Relaxed structures from a DFT study of these cases:
- off-center O on Al's site in RuAl (Pm-3m)
- off-center O on Ru's site in RuAl (Pm-3m)
- interstitial O in RuAl (Pm-3m)

They can include metastable forms and reference structures, such as a clean host or a free molecule. Learned potentials proposed many of the starting structures, and made any amorphous part.

A periodic cell (Al108ORu108), relaxed in r2SCAN:
217
Lattice="8.9509 8.9509 8.9509 -8.9509 8.9509 -8.9509 -8.9509 -8.9509 8.9509" pbc="T T T"
Ru -8.951 5.995 -5.967
Ru -8.951 8.919 -5.936
Al -10.437 4.482 -4.483
Al -7.465 4.482 -4.483
Al -7.441 7.452 -4.469
Al -7.412 10.443 -4.462
Ru -11.931 5.967 -2.983
Ru -8.951 5.967 -2.983
Ru -5.971 5.967 -2.983
Ru -5.954 8.949 -2.976
Ru -2.975 8.949 -2.976
Ru -5.954 11.937 -2.976
Ru -2.975 11.936 -2.976
Al -13.409 4.488 -1.504
Al -10.438 4.478 -1.494
Al -7.464 4.478 -1.494
Al -4.493 4.488 -1.504
Al -1.51 4.482 -1.499
Al -7.465 7.467 -1.498
Al -4.475 7.46 -1.491
Al -1.486 7.453 -1.484
Al -4.468 10.443 -1.487
Al -1.487 10.443 -1.486
Al -1.486 13.433 -1.484
Ru -8.951 0 0
Ru -14.884 3.005 -0.021
Ru -11.923 2.99 -0.006
Ru -8.951 2.984 0
Ru -5.979 2.99 -0.006
Ru -3.018 3.005 -0.021
Ru 0 5.939 0
Ru -8.951 5.972 -0.001
Ru -5.976 5.975 -0.002
Ru -2.997 5.975 -0.002
Ru -2.981 8.95 0.004
Ru 0 8.944 0.002
Ru -5.97 8.955 -0.001
Ru -2.981 11.936 0.004
Ru 0 11.942 0.002
Ru 0 14.946 0
Al -16.089 1.492 1.492
Al -13.376 1.492 1.492
Al -10.443 1.492 1.492
Al -7.459 1.492 1.492
Al -4.526 1.492 1.492
Al -1.813 1.492 1.492
O 0 1.492 1.492
Al -13.408 4.486 1.492
Al -10.44 4.479 1.492
Al -7.462 4.479 1.492
Al -4.494 4.486 1.492
Al -1.539 4.489 1.492
Al -1.487 7.45 1.492
Al 1.487 7.45 1.492
Al -7.464 7.465 1.492
Al -4.483 7.464 1.492
Al -4.475 10.443 1.492
Al -1.486 10.443 1.492
Al 1.486 10.443 1.492
Al -1.487 13.436 1.492
Al 1.487 13.436 1.492
Ru -14.884 -0.021 3.005
Ru -11.923 -0.006 2.99
Ru -8.951 0 2.984
Ru -5.979 -0.006 2.99
Ru -3.018 -0.021 3.005
Ru -14.884 3.005 3.005
Ru -11.923 2.99 2.99
Ru -8.951 2.984 2.984
Ru -5.979 2.99 2.99
Ru -3.018 3.005 3.005
Ru 0 3.015 3.015
Ru 0 5.939 2.983
Ru -8.951 5.972 2.985
Ru -5.976 5.975 2.985
Ru -2.997 5.975 2.986
Ru -2.981 8.95 2.98
Ru 0 8.944 2.981
Ru 2.981 8.95 2.98
Ru -5.97 8.955 2.985
Ru -2.981 11.936 2.98
Ru 0 11.942 2.981
Ru 2.981 11.936 2.98
Al -10.437 -4.483 4.482
Al -7.465 -4.483 4.482
Al -13.409 -1.504 4.488
Al -10.438 -1.494 4.478
Al -7.464 -1.494 4.478
Al -4.493 -1.504 4.488
Al -1.51 -1.499 4.482
Al -13.408 1.492 4.486
Al -10.44 1.492 4.479
Al -7.462 1.492 4.479
Al -4.494 1.492 4.486
Al -1.539 1.492 4.489
Al -13.409 4.488 4.488
Al -10.438 4.478 4.478
Al -7.464 4.478 4.478
Al -4.493 4.488 4.488
Al -1.51 4.482 4.482
Al 1.51 4.482 4.482
Al -7.465 7.467 4.482
Al -4.475 7.46 4.475
Al -1.486 7.453 4.468
Al 1.486 7.453 4.468
Al 4.475 7.46 4.475
Al -4.468 10.443 4.47
Al -1.487 10.443 4.469
Al 1.487 10.443 4.469
Al 4.468 10.443 4.47
Al 4.475 13.425 4.475
Ru 0 0 5.939
Ru 0 2.983 5.939
Ru -8.951 -5.967 5.995
Ru -11.931 -2.983 5.967
Ru -8.951 -2.983 5.967
Ru -5.971 -2.983 5.967
Ru -8.951 -0.001 5.972
Ru -5.976 -0.002 5.975
Ru -2.997 -0.002 5.975
Ru -8.951 2.985 5.972
Ru -5.976 2.985 5.975
Ru -2.997 2.986 5.975
Ru -11.931 5.967 5.967
Ru -8.951 5.967 5.967
Ru -5.971 5.967 5.967
Ru -2.98 5.967 5.967
Ru 0 5.968 5.968
Ru 2.98 5.967 5.967
Ru -5.954 8.949 5.959
Ru -2.975 8.949 5.96
Ru 0 8.95 5.963
Ru 2.975 8.949 5.96
Ru 5.954 8.949 5.959
Ru -5.954 11.937 5.959
Ru -2.975 11.936 5.96
Ru 0 11.936 5.963
Ru 2.975 11.936 5.96
Ru 5.954 11.937 5.959
Al -1.487 1.492 7.45
Al 1.487 1.492 7.45
Al -4.458 7.447 7.447
Al 4.458 7.447 7.447
Al -7.412 10.443 7.445
Al -4.457 10.443 7.448
Al 4.457 10.443 7.448
Al 7.412 10.443 7.445
Al -7.441 -4.469 7.452
Al -7.465 -1.498 7.467
Al -4.475 -1.491 7.46
Al -1.486 -1.484 7.453
Al -7.464 1.492 7.465
Al -4.483 1.492 7.464
Al -7.465 4.482 7.467
Al -4.475 4.475 7.46
Al -1.486 4.468 7.453
Al 1.486 4.468 7.453
Al 4.475 4.475 7.46
Al -7.441 7.452 7.452
Al -1.487 7.457 7.457
Al 1.487 7.457 7.457
Al 7.441 7.452 7.452
Al -1.489 10.443 7.455
Al 1.489 10.443 7.455
Ru -8.951 -5.936 8.919
Ru -5.954 -2.976 8.949
Ru -2.975 -2.976 8.949
Ru -2.981 0.004 8.95
Ru 0 0.002 8.944
Ru -2.981 2.98 8.95
Ru 0 2.981 8.944
Ru 2.981 2.98 8.95
Ru -5.954 5.959 8.949
Ru -2.975 5.96 8.949
Ru 0 5.963 8.95
Ru 2.975 5.96 8.949
Ru 5.954 5.959 8.949
Ru -8.951 8.919 8.919
Ru -5.933 8.929 8.929
Ru -2.972 8.945 8.945
Ru 2.972 8.945 8.945
Ru 5.933 8.929 8.929
Ru -5.97 -0.001 8.955
Ru -5.97 2.985 8.955
Al -7.412 -4.462 10.443
Al -4.468 -1.487 10.443
Al -1.487 -1.486 10.443
Al -4.475 1.492 10.443
Al -1.486 1.492 10.443
Al 1.486 1.492 10.443
Al -4.468 4.47 10.443
Al -1.487 4.469 10.443
Al 1.487 4.469 10.443
Al 4.468 4.47 10.443
Al -7.412 7.445 10.443
Al -4.457 7.448 10.443
Al 4.457 7.448 10.443
Al 7.412 7.445 10.443
Al -1.489 7.455 10.443
Al 1.489 7.455 10.443
Ru -5.954 -2.976 11.937
Ru -2.975 -2.976 11.936
Ru -2.981 0.004 11.936
Ru 0 0.002 11.942
Ru -2.981 2.98 11.936
Ru 0 2.981 11.942
Ru 2.981 2.98 11.936
Ru -5.954 5.959 11.937
Ru -2.975 5.96 11.936
Ru 0 5.963 11.936
Ru 2.975 5.96 11.936
Ru 5.954 5.959 11.937
Al -1.486 -1.484 13.433
Al -1.487 1.492 13.436
Al 1.487 1.492 13.436
Al 4.475 4.475 13.425
Ru 0 0 14.946

A periodic cell (Al108ORu107), relaxed in r2SCAN:
216
Lattice="8.9509 8.9509 8.9509 -8.9509 8.9509 -8.9509 -8.9509 -8.9509 8.9509" pbc="T T T"
Al -7.43 7.438 -7.424
Ru -8.942 5.983 -5.97
Ru -5.978 8.954 -5.972
Al -10.441 4.476 -4.474
Al -7.458 4.474 -4.468
Al -4.476 4.474 -4.475
Al -7.439 7.445 -4.462
Al -4.477 7.464 -4.476
Al -4.478 10.437 -4.476
Ru -11.936 2.983 -2.984
Ru -8.95 2.981 -2.98
Ru -5.964 2.981 -2.979
Ru -2.996 2.995 -2.993
Ru -8.951 5.962 -2.978
Ru -5.96 5.964 -2.976
Ru -5.963 8.95 -2.977
Ru -2.981 8.951 -2.982
Ru -2.985 11.929 -2.986
Al -13.43 1.494 -1.495
Al -10.446 1.489 -1.49
Al -7.452 1.485 -1.485
Al -4.471 1.488 -1.486
Al -10.444 4.472 -1.49
Al -7.458 4.474 -1.49
Al -4.47 4.475 -1.483
Al -7.464 7.462 -1.494
Al -4.471 7.459 -1.489
Al -1.489 7.456 -1.49
Al -4.474 10.442 -1.49
Ru -11.943 -0.001 0
Ru -8.956 0.001 0
Ru -11.935 2.981 0
Ru -8.95 2.981 0
Ru -5.966 2.988 0
Ru -2.967 2.974 0
Ru -0.004 2.966 0
Ru -8.952 5.964 0
Ru -5.968 5.97 0
Ru -2.98 5.967 0
Ru -0.001 5.959 0
Ru -5.967 8.95 0
Ru 0.001 8.946 0
Ru -2.981 8.951 0
Ru -2.98 11.929 0
Ru -0.004 11.954 0
Ru -0.038 14.908 0
Al -13.428 -1.495 1.5
Al -10.445 -1.489 1.49
Al -7.458 -1.484 1.492
Al -4.48 -1.499 1.507
Al -13.43 1.494 1.495
Al -10.446 1.489 1.49
Al -7.452 1.485 1.485
Al -4.471 1.488 1.486
Al -1.513 1.521 1.527
Al 1.498 1.498 1.502
Al -10.444 4.472 1.49
Al -7.458 4.474 1.49
Al -4.47 4.475 1.483
Al -1.495 4.474 1.5
Al 1.494 4.472 1.495
Al -7.464 7.462 1.494
Al -4.471 7.459 1.489
Al -1.489 7.456 1.49
Al 1.489 7.455 1.49
Al -4.474 10.442 1.49
Al -1.484 10.444 1.492
Al 1.485 10.449 1.485
Al -1.499 13.421 1.507
Al -1.499 -1.499 1.6
Ru -11.933 -2.983 2.986
Ru -8.951 -2.981 2.982
Ru -5.973 -2.985 2.986
Ru -11.934 0 2.985
Ru -8.95 0.001 2.984
Ru -5.963 0.002 2.989
Ru -2.968 0.009 2.981
Ru 0.018 0.018 3.035
Ru -11.936 2.983 2.984
Ru -8.95 2.981 2.98
Ru -5.964 2.981 2.979
Ru -2.996 2.995 2.993
Ru 0.003 2.973 2.979
Ru -8.951 5.962 2.978
Ru -5.96 5.964 2.976
Ru -2.983 5.969 2.986
Ru 0 5.968 2.985
Ru 2.983 5.966 2.984
Ru -5.963 8.95 2.977
Ru -2.981 8.951 2.982
Ru 0.001 8.952 2.984
Ru 2.981 8.952 2.98
Ru -2.985 11.929 2.986
Ru 0.002 11.939 2.989
Al -10.438 -4.477 4.476
Al -4.478 -4.478 4.476
Al -10.441 -1.491 4.475
Al -7.458 -1.491 4.477
Al -4.475 -1.49 4.477
Al -1.504 -1.504 4.489
Al -10.442 1.493 4.474
Al -7.457 1.494 4.475
Al -4.477 1.493 4.483
Al -1.506 1.512 4.489
Al 1.511 1.511 4.492
Al -10.441 4.476 4.474
Al -7.458 4.474 4.468
Al -4.476 4.474 4.475
Al -1.487 4.474 4.475
Al 1.486 4.473 4.475
Al 4.473 4.473 4.474
Al -7.439 7.445 4.462
Al -4.477 7.464 4.476
Al -1.491 7.46 4.475
Al 1.493 7.46 4.474
Al -4.478 10.437 4.476
Al -1.491 10.443 4.477
Al 1.494 10.445 4.475
Ru -5.961 -5.961 5.964
Ru -11.934 -2.982 5.965
Ru -8.95 -2.983 5.966
Ru -5.968 -2.985 5.967
Ru -2.988 -2.988 5.972
Ru -8.95 0.001 5.967
Ru -5.97 0.001 5.971
Ru -2.988 0 5.973
Ru -0.001 -0.001 5.962
Ru -8.949 2.988 5.962
Ru -5.97 2.987 5.972
Ru -2.987 2.991 5.975
Ru -0.001 2.987 5.974
Ru 2.985 2.985 5.971
Ru -8.942 5.983 5.97
Ru -5.956 5.954 5.958
Ru -2.982 5.968 5.965
Ru 0 5.97 5.969
Ru 2.978 5.966 5.965
Ru 5.954 5.954 5.963
Ru -5.978 8.954 5.972
Ru -2.983 8.951 5.966
Ru 0.001 8.952 5.967
Ru 2.988 8.953 5.962
Al -10.45 4.471 7.444
Al -7.43 7.438 7.424
Al 4.471 7.452 7.444
Al -10.446 -4.477 7.451
Al -7.457 -4.479 7.455
Al -4.478 -4.478 7.467
Al -7.462 -1.495 7.461
Al -4.479 -1.494 7.461
Al -1.489 -1.489 7.458
Al -10.435 1.493 7.459
Al -7.465 1.499 7.466
Al -4.476 1.493 7.461
Al -1.489 1.487 7.457
Al 1.486 1.486 7.456
Al -7.463 4.479 7.465
Al -4.476 4.481 7.468
Al -1.492 4.48 7.462
Al 1.491 4.477 7.461
Al 4.464 4.464 7.462
Al -4.477 7.456 7.451
Al -1.494 7.462 7.461
Al 1.493 7.467 7.459
Ru -5.979 -5.979 8.951
Ru -5.97 -2.984 8.951
Ru -2.982 -2.982 8.951
Ru -5.97 0.001 8.951
Ru -2.987 -0.001 8.951
Ru -0.001 -0.001 8.951
Ru -5.963 2.985 8.951
Ru -2.981 2.983 8.951
Ru -0.001 2.984 8.951
Ru 2.977 2.977 8.951
Ru 5.938 5.938 8.951
Ru -5.977 5.983 8.951
Ru -2.984 5.971 8.951
Ru 0.001 5.97 8.951
Ru 2.979 5.971 8.951
O 8.079 8.079 8.951
Ru -5.985 8.947 8.951
Ru 3.003 8.947 8.951
Ru 5.957 8.913 8.951
Al -4.478 -4.478 10.435
Al -4.479 -1.494 10.441
Al -1.489 -1.489 10.444
Al -4.476 1.493 10.441
Al -1.489 1.487 10.445
Al 1.486 1.486 10.446
Al -7.463 4.479 10.437
Al -4.476 4.481 10.434
Al -1.492 4.48 10.44
Al 1.491 4.477 10.441
Al 4.464 4.464 10.44
Ru -5.961 -5.961 11.938
Ru -2.988 -2.988 11.93
Ru -2.988 0 11.929
Ru -0.001 -0.001 11.94
Ru -5.97 2.987 11.93
Ru -2.987 2.991 11.927
Ru -0.001 2.987 11.928
Ru 2.985 2.985 11.931
Ru -5.956 5.954 11.944
Ru 5.954 5.954 11.939
Al -4.475 -1.49 13.425
Al -1.504 -1.504 13.413
Al -4.477 1.493 13.419
Al -1.506 1.512 13.413
Al 1.511 1.511 13.41
Al 1.486 4.473 13.427
Ru -2.968 0.009 14.921
Ru 0.018 0.018 14.867
Ru 0.003 2.973 14.922
Al -1.499 -1.499 16.302
Al -1.513 1.521 16.375
Al 1.498 1.498 16.4

A periodic cell (Al108ORu107), relaxed in r2SCAN:
216
Lattice="8.9509 8.9509 8.9509 -8.9509 8.9509 -8.9509 -8.9509 -8.9509 8.9509" pbc="T T T"
Ru -8.951 5.97 -5.966
Ru -6.004 8.957 -6.004
Ru -8.951 8.925 -5.934
Al -10.438 4.47 -4.47
Al -7.464 4.47 -4.47
Al -7.439 7.437 -4.468
Al -4.489 7.475 -4.489
Al -4.486 10.437 -4.486
Al -4.489 13.41 -4.489
Ru -11.936 2.981 -2.981
Ru -8.951 2.977 -2.977
Ru -5.966 2.981 -2.981
Ru -2.97 2.972 -2.97
Ru -8.951 5.964 -2.978
Ru -5.96 5.961 -2.981
Ru -2.994 5.98 -2.994
Ru -8.951 8.946 -2.996
Ru -5.969 8.953 -2.985
Ru -2.988 8.954 -2.988
Ru -2.989 11.933 -2.989
Ru -2.997 14.895 -2.997
Al -13.427 1.501 -1.494
Al -10.448 1.485 -1.484
Al -7.454 1.485 -1.484
Al -4.475 1.501 -1.494
Al -10.444 4.473 -1.491
Al -7.458 4.473 -1.491
Al -4.468 4.471 -1.49
Al -1.519 4.52 -1.519
Al -7.461 7.461 -1.495
Al -4.48 7.465 -1.492
Al -1.496 7.467 -1.496
Al -4.477 10.443 -1.493
Al -1.494 10.449 -1.494
Al -1.497 13.426 -1.497
Al -1.514 16.362 -1.514
Al -1.433 1.465 -1.433
O 0 1.065 0
Ru -11.937 2.986 0
Ru -8.951 2.983 0
Ru -5.965 2.986 0
Ru -2.949 2.97 0
Ru 0 3.184 0
Ru -11.935 5.965 0
Ru -8.951 5.964 0
Ru -5.967 5.965 0
Ru -2.991 5.976 0
Ru 0 5.986 0
Ru -8.951 8.946 0
Ru -5.969 8.953 0
Ru -2.984 8.955 0
Ru 0 8.967 0
Ru -2.985 11.934 0
Ru 0 11.942 0
Ru 0 14.929 0
Al -1.433 1.465 1.433
Al 1.433 1.465 1.433
Al -13.419 -1.514 1.512
Al -10.445 -1.49 1.49
Al -7.456 -1.49 1.49
Al -4.483 -1.514 1.512
Al -13.427 1.501 1.494
Al -10.448 1.485 1.484
Al -7.454 1.485 1.484
Al -4.475 1.501 1.494
Al -10.444 4.473 1.491
Al -7.458 4.473 1.491
Al -4.468 4.471 1.49
Al -1.519 4.52 1.519
Al 1.519 4.52 1.519
Al -7.461 7.461 1.495
Al -4.48 7.465 1.492
Al -1.496 7.467 1.496
Al 1.496 7.467 1.496
Al -4.477 10.443 1.493
Al -1.494 10.449 1.494
Al 1.494 10.449 1.494
Al -1.497 13.426 1.497
Al 1.497 13.426 1.497
Al -1.514 16.362 1.514
Al 1.514 16.362 1.514
Ru -2.947 0.006 2.947
Ru 0 2.97 2.949
Ru -11.932 -2.99 2.991
Ru -5.97 -2.99 2.991
Ru -11.936 0.002 2.982
Ru -8.951 0.002 2.981
Ru -5.965 0.002 2.982
Ru -11.936 2.981 2.981
Ru -8.951 2.977 2.977
Ru -5.966 2.981 2.981
Ru -2.97 2.972 2.97
Ru 2.97 2.972 2.97
Ru -8.951 5.964 2.978
Ru -5.96 5.961 2.981
Ru -2.994 5.98 2.994
Ru 0 5.976 2.991
Ru 2.994 5.98 2.994
Ru -8.951 8.946 2.996
Ru -5.969 8.953 2.985
Ru -2.988 8.954 2.988
Ru 0 8.955 2.984
Ru 2.988 8.954 2.988
Ru -2.989 11.933 2.989
Ru 0 11.934 2.985
Ru 2.989 11.933 2.989
Ru -2.997 14.895 2.997
Ru 2.997 14.895 2.997
Al -10.441 -4.48 4.483
Al -7.461 -4.48 4.483
Al -10.443 -1.486 4.471
Al -7.459 -1.486 4.471
Al -4.462 -1.476 4.462
Al -1.512 -1.514 4.483
Al -10.444 1.492 4.474
Al -7.458 1.492 4.474
Al -4.465 1.486 4.465
Al -1.494 1.501 4.475
Al 1.494 1.501 4.475
Al -10.438 4.47 4.47
Al -7.464 4.47 4.47
Al -4.462 4.459 4.462
Al -1.49 4.471 4.468
Al 1.49 4.471 4.468
Al -7.439 7.437 4.468
Al -4.489 7.475 4.489
Al -1.492 7.465 4.48
Al 1.492 7.465 4.48
Al 4.489 7.475 4.489
Al -4.486 10.437 4.486
Al -1.493 10.443 4.477
Al 1.493 10.443 4.477
Al 4.486 10.437 4.486
Al -4.489 13.41 4.489
Al 4.489 13.41 4.489
Ru -8.951 8.925 5.934
Ru -8.951 -5.981 6.002
Ru -5.981 -5.979 5.981
Ru -8.951 -2.975 5.96
Ru -5.957 -2.971 5.957
Ru -2.991 -2.99 5.97
Ru -8.951 0.004 5.967
Ru -5.963 0.003 5.963
Ru -2.982 0.002 5.965
Ru -8.951 2.983 5.966
Ru -5.962 2.982 5.962
Ru -2.981 2.981 5.966
Ru 0 2.986 5.965
Ru 2.981 2.981 5.966
Ru -5.953 5.944 5.953
Ru -8.951 5.97 5.966
Ru -2.981 5.961 5.96
Ru 0 5.965 5.967
Ru 2.981 5.961 5.96
Ru -6.004 8.957 6.004
Ru -2.985 8.953 5.969
Ru 0 8.953 5.969
Ru 2.985 8.953 5.969
Ru 6.004 8.957 6.004
Al -7.432 -4.431 7.432
Al -7.437 7.412 7.437
Al -4.468 7.437 7.439
Al 4.468 7.437 7.439
Al -7.518 -7.486 7.518
Al -4.483 -4.48 7.461
Al -7.455 -1.484 7.455
Al -4.471 -1.486 7.459
Al -1.49 -1.49 7.456
Al -7.457 1.498 7.457
Al -4.474 1.492 7.458
Al -1.484 1.485 7.454
Al 1.484 1.485 7.454
Al -7.454 4.475 7.454
Al -4.47 4.47 7.464
Al -1.491 4.473 7.458
Al 1.491 4.473 7.458
Al 4.47 4.47 7.464
Al -1.495 7.461 7.461
Al 1.495 7.461 7.461
Ru -6.002 -5.981 8.951
Ru -5.96 -2.975 8.951
Ru -5.967 0.004 8.951
Ru -2.981 0.002 8.951
Ru -5.966 2.983 8.951
Ru -2.977 2.977 8.951
Ru 0 2.983 8.951
Ru 2.977 2.977 8.951
Ru -5.966 5.97 8.951
Ru -2.978 5.964 8.951
Ru 0 5.964 8.951
Ru 2.978 5.964 8.951
Ru 5.966 5.97 8.951
Ru -5.934 8.925 8.951
Ru -2.996 8.946 8.951
Ru 0 8.946 8.951
Ru 2.996 8.946 8.951
Ru 5.934 8.925 8.951
Al -4.483 -4.48 10.441
Al -4.471 -1.486 10.443
Al -1.49 -1.49 10.445
Al -4.474 1.492 10.444
Al -1.484 1.485 10.448
Al 1.484 1.485 10.448
Al -4.47 4.47 10.438
Al -1.491 4.473 10.444
Al 1.491 4.473 10.444
Al 4.47 4.47 10.438
Ru -2.991 -2.99 11.932
Ru -2.982 0.002 11.936
Ru -2.981 2.981 11.936
Ru 0 2.986 11.937
Ru 2.981 2.981 11.936
Ru 0 5.965 11.935
Al -1.512 -1.514 13.419
Al -1.494 1.501 13.427
Al 1.494 1.501 13.427

A periodic cell (Al107ORu108, net moment 2.2 μB), relaxed in r2SCAN:
216
Lattice="8.9509 8.9509 8.9509 -8.9509 8.9509 -8.9509 -8.9509 -8.9509 8.9509" pbc="T T T"
Ru -8.879 8.96 -8.879
Ru -11.937 5.961 -5.962
Ru -8.961 5.956 -5.957
Ru -5.957 5.956 -5.957
Ru -8.879 8.96 -6.039
Ru -6.039 8.96 -6.039
Ru -5.973 11.887 -5.973
Al -7.459 4.47 -4.469
Al -7.459 7.436 -4.469
Al -10.427 7.468 -4.492
Al -4.492 7.468 -4.492
Al -4.487 10.415 -4.487
Al -7.459 10.418 -4.439
Ru -14.913 2.984 -2.955
Ru -11.941 2.98 -2.978
Ru -8.952 2.981 -2.977
Ru -5.966 2.981 -2.977
Ru -2.978 2.98 -2.978
Ru -11.932 5.967 -2.987
Ru -8.957 5.961 -2.982
Ru -5.962 5.961 -2.982
Ru -2.987 5.967 -2.987
Ru -8.951 8.937 -2.99
Ru -5.967 8.937 -2.99
Ru -2.991 8.952 -2.991
Ru -5.962 11.935 -3.012
Ru -2.99 11.931 -2.99
Ru -2.981 14.918 -2.981
Al -10.451 1.493 -1.484
Al -7.459 1.491 -1.483
Al -4.467 1.493 -1.484
Al -10.449 4.471 -1.486
Al -7.459 4.473 -1.488
Al -4.469 4.471 -1.486
Al -1.484 4.48 -1.484
Al -7.459 7.451 -1.492
Al -4.476 7.458 -1.492
Al -1.503 7.473 -1.503
Al -4.484 10.444 -1.5
Al -1.496 10.446 -1.496
Al -1.498 13.415 -1.498
Al -1.476 16.418 -1.476
Ru -8.957 0.001 0.004
Ru -5.961 0.001 0.004
Ru -14.924 2.936 0.006
Ru 0.006 2.936 0.006
Ru -11.963 2.984 -0.005
Ru -8.958 2.982 0.002
Ru -5.96 2.982 0.002
Ru -2.955 2.984 -0.005
Ru -8.952 5.964 0.003
Ru -5.966 5.964 0.003
Ru -2.986 5.975 -0.001
Ru -0.016 5.992 -0.016
Ru -8.947 8.952 -0.006
Ru -5.971 8.952 -0.006
Ru -2.99 8.957 -0.002
Ru -0.005 8.958 -0.005
Ru -2.99 11.932 -0.001
Ru -0.002 11.937 -0.002
Ru -2.986 14.912 -0.006
Ru -0.01 14.907 -0.01
Ru -14.99 0.009 0.071
Al -7.459 -1.489 1.492
Al -13.39 1.468 1.492
Al -10.456 1.495 1.492
Al -7.459 1.491 1.492
Al -4.462 1.495 1.492
Al -1.528 1.468 1.492
O 1.492 2.92 1.492
Al -10.453 4.469 1.492
Al -7.459 4.469 1.492
Al -4.465 4.469 1.492
Al -1.496 4.501 1.492
Al 1.492 4.735 1.492
Al -7.459 7.462 1.492
Al -4.48 7.466 1.492
Al -1.499 7.472 1.492
Al 1.492 7.495 1.492
Al -4.484 10.442 1.492
Al -1.494 10.445 1.492
Al 1.492 10.445 1.492
Al -1.498 13.421 1.492
Al 1.492 13.424 1.492
Al 1.492 16.317 1.492
Al -1.498 16.387 1.492
Ru -11.933 -2.99 2.989
Ru -11.94 -0.014 2.984
Ru -8.957 0.001 2.98
Ru -5.961 0.001 2.98
Ru -2.978 -0.014 2.984
Ru 0.006 2.936 2.978
Ru -11.963 2.984 2.988
Ru -8.958 2.982 2.982
Ru -5.96 2.982 2.982
Ru -2.955 2.984 2.988
Ru -8.952 5.964 2.98
Ru -5.966 5.964 2.98
Ru -2.986 5.975 2.985
Ru -0.016 5.992 3
Ru 3 5.992 3
Ru -8.947 8.952 2.99
Ru -5.971 8.952 2.99
Ru -2.99 8.957 2.985
Ru -0.005 8.958 2.989
Ru 2.989 8.958 2.989
Ru -2.99 11.932 2.985
Ru -0.002 11.937 2.985
Ru 2.985 11.937 2.985
Al -10.437 -4.48 4.482
Al -7.459 -4.482 4.486
Al -4.481 -4.48 4.482
Al -10.443 -1.493 4.475
Al -7.459 -1.485 4.471
Al -4.475 -1.493 4.475
Al -10.451 1.493 4.467
Al -7.459 1.491 4.467
Al -4.467 1.493 4.467
Al -1.48 1.464 4.463
Al -10.449 4.471 4.47
Al -7.459 4.473 4.472
Al -4.469 4.471 4.47
Al -1.484 4.48 4.468
Al 1.492 4.501 4.479
Al 4.468 4.48 4.468
Al -7.459 7.451 4.476
Al -4.476 7.458 4.476
Al -1.503 7.473 4.487
Al 1.492 7.472 4.483
Al 4.487 7.473 4.487
Al -4.484 10.444 4.484
Al -1.496 10.446 4.48
Al 1.492 10.445 4.477
Al 4.48 10.446 4.48
Al -1.498 13.415 4.482
Al 4.482 13.415 4.482
Ru -0.005 2.984 5.939
Ru -8.956 -5.967 5.996
Ru -8.952 -2.976 5.965
Ru -5.966 -2.976 5.965
Ru -8.953 0.006 5.961
Ru -5.966 0.006 5.961
Ru -2.977 0.001 5.96
Ru -8.952 2.981 5.961
Ru -5.966 2.981 5.961
Ru -2.978 2.98 5.961
Ru -8.957 5.961 5.965
Ru -5.962 5.961 5.965
Ru -2.987 5.967 5.97
Ru -0.001 5.975 5.97
Ru 2.985 5.975 5.97
Ru -8.951 8.937 5.973
Ru -5.967 8.937 5.973
Ru -2.991 8.952 5.974
Ru -0.002 8.957 5.973
Ru 2.985 8.957 5.973
Ru 5.974 8.952 5.974
Al -4.464 -1.478 7.447
Al 1.492 1.495 7.446
Al 1.492 4.469 7.449
Al -7.459 10.418 7.423
Al -7.459 -4.45 7.455
Al -4.483 -4.47 7.467
Al -7.459 -1.479 7.452
Al -1.491 -1.493 7.459
Al -7.459 1.494 7.457
Al -4.471 1.495 7.455
Al -1.484 1.493 7.451
Al -7.459 4.47 7.453
Al -4.469 4.464 7.453
Al -1.486 4.471 7.453
Al 4.47 4.471 7.453
Al -7.459 7.436 7.453
Al -4.492 7.468 7.475
Al -1.492 7.458 7.459
Al 1.492 7.466 7.464
Al 4.476 7.458 7.459
Al -4.487 10.415 7.471
Al 7.471 10.415 7.471
Ru -5.951 -2.959 8.935
Ru -2.981 -2.976 8.949
Ru -5.962 0.007 8.946
Ru -2.978 0.006 8.949
Ru -5.966 2.986 8.949
Ru -2.977 2.981 8.95
Ru 0.002 2.982 8.944
Ru 2.982 2.982 8.944
Ru -5.957 5.956 8.941
Ru -2.982 5.961 8.945
Ru 0.003 5.964 8.95
Ru 2.98 5.964 8.95
Ru -2.99 8.937 8.95
Ru 5.973 8.937 8.95
Al -4.471 -4.45 10.443
Al -4.468 -1.479 10.443
Al -1.487 -1.485 10.443
Al -4.474 1.494 10.443
Al -1.483 1.491 10.443
Al 1.492 1.491 10.443
Al -4.469 4.47 10.443
Al -1.488 4.473 10.443
Al 1.492 4.469 10.443
Al 4.472 4.473 10.443
Al -4.469 7.436 10.443
Al -1.492 7.451 10.443
Al 4.476 7.451 10.443
Ru -2.981 -2.976 11.936
Ru -2.978 0.006 11.936
Ru -2.977 2.981 11.936
Ru 0.002 2.982 11.942
Ru 2.982 2.982 11.942
Ru 0.003 5.964 11.936
Ru 2.98 5.964 11.936
Al -1.491 -1.493 13.426
Al -1.484 1.493 13.435
Al 1.492 1.495 13.439
